Relaxed surfaces of VAsO5 (P4/n)

Miller indices refer to the conventional cell with roughly a = 6.3 Å, c = 4.2 Å. A slab's termination, or an adsorbate's site, needn't be the most stable one. Unless it was free, the lattice is the bulk crystal's, which may come from another functional.

A (001) slab (4 As, 20 O and 4 V atoms), relaxed in r2SCAN+U:
28
Lattice="6.3396 0 0 0 6.3396 0 0 0 20.8816" pbc="T T F"
O 3.399 1.341 6.035
O 6.102 1.826 6.037
O 1.823 3.402 6.035
O 4.751 4.758 6.027
O 1.337 6.105 6.036
V 1.582 1.583 6.503
As 4.75 1.584 7.025
As 1.58 4.753 7.025
V 4.75 4.756 7.584
O 5.004 0.244 8.012
O 4.492 2.927 8.007
O 0.239 4.497 8.009
O 2.921 5.011 8.009
O 1.583 1.584 8.07
O 4.755 4.758 10.311
O 3.413 1.328 10.374
O 6.095 1.845 10.371
O 1.842 3.416 10.374
O 1.326 6.099 10.372
V 1.585 1.589 10.799
As 4.755 1.587 11.357
As 1.585 4.759 11.357
V 4.755 4.757 11.878
O 4.999 0.236 12.347
O 4.512 2.94 12.345
O 0.234 4.514 12.347
O 2.937 5.002 12.346
O 1.584 1.588 12.356

A (001) slab with H added as an adsorbate (4 As, 1 H, 20 O and 4 V atoms, net moment 1 μB), relaxed in r2SCAN+U with the first 9 atoms held:
29
Lattice="6.3396 0 0 0 6.3396 0 0 0 20.8816" pbc="T T F"
O 3.399 1.341 6.035
O 6.102 1.826 6.037
O 1.823 3.402 6.035
O 4.751 4.758 6.027
O 1.337 6.105 6.036
V 1.582 1.583 6.503
As 4.75 1.584 7.025
As 1.58 4.753 7.025
V 4.75 4.756 7.584
O 5.018 0.248 8.01
O 4.494 2.925 8.003
O 0.243 4.497 8.008
O 2.922 5.021 7.999
O 1.581 1.579 8.075
O 4.718 4.727 10.149
O 3.466 1.28 10.26
O 1.877 3.402 10.312
O 6.132 1.951 10.402
O 1.301 6.113 10.427
V 1.663 1.593 10.737
As 4.809 1.432 11.251
As 1.568 4.717 11.367
V 4.748 4.718 11.735
O 5.083 0.195 12.309
O 1.793 1.647 12.303
O 0.229 4.347 12.293
O 4.428 2.78 12.359
O 2.899 4.909 12.366
H 3.529 2.654 12.721

A (001) slab with H added as an adsorbate (4 As, 1 H, 20 O and 4 V atoms, net moment 1 μB), relaxed in r2SCAN+U with the first 9 atoms held:
29
Lattice="6.3396 0 0 0 6.3396 0 0 0 20.8816" pbc="T T F"
O 3.399 1.341 6.035
O 6.102 1.826 6.037
O 1.823 3.402 6.035
O 4.751 4.758 6.027
O 1.337 6.105 6.036
V 1.582 1.583 6.503
As 4.75 1.584 7.025
As 1.58 4.753 7.025
V 4.75 4.756 7.584
O 5.019 0.242 8.001
O 4.477 2.928 7.998
O 0.237 4.478 7.995
O 2.922 5.024 7.999
O 1.58 1.584 8.08
O 1.275 6.058 10.236
O 3.411 1.263 10.346
O 6.029 1.889 10.326
O 1.869 3.404 10.292
O 4.774 4.764 10.254
V 1.53 1.552 10.558
As 1.588 4.749 11.25
As 4.713 1.598 11.325
V 4.759 4.769 11.822
O 2.939 5.06 12.225
O 5.055 0.26 12.327
O 1.545 1.493 12.334
O 4.491 2.971 12.31
O 0.254 4.522 12.269
H 0.762 1.102 12.754

A (001) slab with H added as an adsorbate (4 As, 1 H, 20 O and 4 V atoms, net moment 1 μB), relaxed in r2SCAN+U with the first 9 atoms held:
29
Lattice="6.3396 0 0 0 6.3396 0 0 0 20.8816" pbc="T T F"
O 3.399 1.341 6.035
O 6.102 1.826 6.037
O 1.823 3.402 6.035
O 4.751 4.758 6.027
O 1.337 6.105 6.036
V 1.582 1.583 6.503
As 4.75 1.584 7.025
As 1.58 4.753 7.025
V 4.75 4.756 7.584
O 4.973 0.247 8.027
O 4.528 2.93 8.013
O 0.24 4.539 8.022
O 2.919 4.983 8.021
O 1.58 1.575 8.066
O 1.278 3.387 10.523
O 3.501 1.84 10.587
O 4.789 4.613 10.62
O 6.151 1.121 10.81
O 2.067 6.041 10.755
V 1.664 1.571 11.18
As 1.529 4.687 11.499
As 4.749 1.471 11.621
V 4.824 4.655 12.18
O 4.404 0.081 12.604
O 0.24 4.932 12.591
O 4.918 2.833 12.675
O 2.818 4.302 12.686
O 1.798 1.825 12.755
H 2.647 3.365 12.976

A (001) slab with H added as an adsorbate (4 As, 1 H, 20 O and 4 V atoms, net moment 1 μB), relaxed in r2SCAN+U with the first 9 atoms held:
29
Lattice="6.3396 0 0 0 6.3396 0 0 0 20.8816" pbc="T T F"
O 3.399 1.341 6.035
O 6.102 1.826 6.037
O 1.823 3.402 6.035
O 4.751 4.758 6.027
O 1.337 6.105 6.036
V 1.582 1.583 6.503
As 4.75 1.584 7.025
As 1.58 4.753 7.025
V 4.75 4.756 7.584
O 5.022 0.242 8
O 4.479 2.928 7.997
O 0.238 4.484 7.999
O 2.923 5.028 7.995
O 1.584 1.582 8.08
O 3.455 1.267 10.287
O 6.09 1.901 10.325
O 1.875 3.447 10.284
O 4.71 4.734 10.267
O 1.281 6.086 10.318
V 1.623 1.604 10.568
As 4.773 1.564 11.291
As 1.555 4.756 11.29
V 4.721 4.732 11.834
O 5.003 0.203 12.282
O 1.632 1.609 12.347
O 4.419 2.889 12.298
O 0.198 4.439 12.266
O 2.901 4.979 12.307
H 2.321 2.143 12.776

A (001) slab with H added as an adsorbate (4 As, 1 H, 20 O and 4 V atoms, net moment 1 μB), relaxed in r2SCAN+U with the first 9 atoms held:
29
Lattice="6.3396 0 0 0 6.3396 0 0 0 20.8816" pbc="T T F"
O 3.399 1.341 6.035
O 6.102 1.826 6.037
O 1.823 3.402 6.035
O 4.751 4.758 6.027
O 1.337 6.105 6.036
V 1.582 1.583 6.503
As 4.75 1.584 7.025
As 1.58 4.753 7.025
V 4.75 4.756 7.584
O 4.991 0.228 8.003
O 4.563 2.934 8.016
O 2.931 4.965 8.014
O 1.568 1.609 8.074
O 0.283 4.509 8.087
H 0.786 3.964 9.573
O 5.958 1.458 10.41
O 3.3 2.009 10.446
O 1.181 3.645 10.435
O 4.737 4.802 10.417
O 1.765 6.183 10.486
V 1.464 1.682 10.936
As 4.631 1.687 11.394
As 1.493 4.957 11.558
V 4.67 4.826 11.987
O 4.383 0.299 12.365
O 4.894 3.02 12.435
O 1.43 1.754 12.504
O 2.83 4.53 12.457
O 0.139 5.081 12.536

A (001) slab with H added as an adsorbate (4 As, 1 H, 20 O and 4 V atoms, net moment 1 μB), relaxed in r2SCAN+U with the first 9 atoms held:
29
Lattice="6.3396 0 0 0 6.3396 0 0 0 20.8816" pbc="T T F"
O 3.399 1.341 6.035
O 6.102 1.826 6.037
O 1.823 3.402 6.035
O 4.751 4.758 6.027
O 1.337 6.105 6.036
V 1.582 1.583 6.503
As 4.75 1.584 7.025
As 1.58 4.753 7.025
V 4.75 4.756 7.584
O 5.024 0.241 7.998
O 4.479 2.928 7.997
O 0.238 4.481 8.001
O 2.922 5.024 8.001
O 1.581 1.583 8.08
O 3.437 1.286 10.252
O 6.086 1.877 10.293
O 1.893 3.416 10.34
O 4.734 4.782 10.251
O 1.268 6.041 10.313
V 1.599 1.54 10.554
As 4.749 1.598 11.26
As 1.559 4.725 11.315
V 4.729 4.77 11.819
O 4.443 2.954 12.237
O 4.967 0.259 12.279
O 1.629 1.55 12.332
O 0.191 4.504 12.303
O 2.893 5.065 12.319
H 2.066 0.796 12.76

A (001) slab with H added as an adsorbate (4 As, 1 H, 20 O and 4 V atoms, net moment 1 μB), relaxed in r2SCAN+U with the first 9 atoms held:
29
Lattice="6.3396 0 0 0 6.3396 0 0 0 20.8816" pbc="T T F"
O 3.399 1.341 6.035
O 6.102 1.826 6.037
O 1.823 3.402 6.035
O 4.751 4.758 6.027
O 1.337 6.105 6.036
V 1.582 1.583 6.503
As 4.75 1.584 7.025
As 1.58 4.753 7.025
V 4.75 4.756 7.584
O 4.997 0.23 7.997
O 4.552 2.931 8.009
O 2.929 4.973 8.01
O 1.568 1.605 8.079
O 0.281 4.5 8.075
H 0.752 3.922 9.54
O 4.786 4.776 10.202
O 6.016 1.509 10.323
O 3.288 1.97 10.37
O 1.224 3.604 10.365
O 1.743 6.158 10.413
V 1.497 1.595 10.765
As 4.66 1.692 11.363
As 1.51 4.902 11.53
V 4.699 4.816 11.794
O 4.348 0.32 12.257
O 1.457 1.665 12.317
O 4.988 2.986 12.358
O 2.856 4.455 12.36
O 0.173 5.131 12.464

A (001) slab (4 As, 20 O and 4 V atoms), relaxed in r2SCAN+U with the first 9 atoms held:
28
Lattice="6.3396 0 0 0 6.3396 0 0 0 20.8816" pbc="T T F"
O 3.399 1.341 6.035
O 6.102 1.826 6.037
O 1.823 3.402 6.035
O 4.751 4.758 6.027
O 1.337 6.105 6.036
V 1.582 1.583 6.503
As 4.75 1.584 7.025
As 1.58 4.753 7.025
V 4.75 4.756 7.584
O 4.977 0.244 8.017
O 4.522 2.926 8.014
O 0.24 4.527 8.019
O 2.92 4.981 8.018
O 1.583 1.583 8.069
O 6.093 1.415 10.496
O 3.407 1.76 10.497
O 1.405 3.418 10.522
O 4.749 4.755 10.468
O 1.753 6.095 10.524
V 1.58 1.585 10.952
As 4.75 1.586 11.494
As 1.58 4.755 11.525
V 4.749 4.756 12.034
O 4.571 0.239 12.496
O 1.58 1.585 12.509
O 4.93 2.933 12.497
O 2.931 4.579 12.524
O 0.228 4.933 12.524
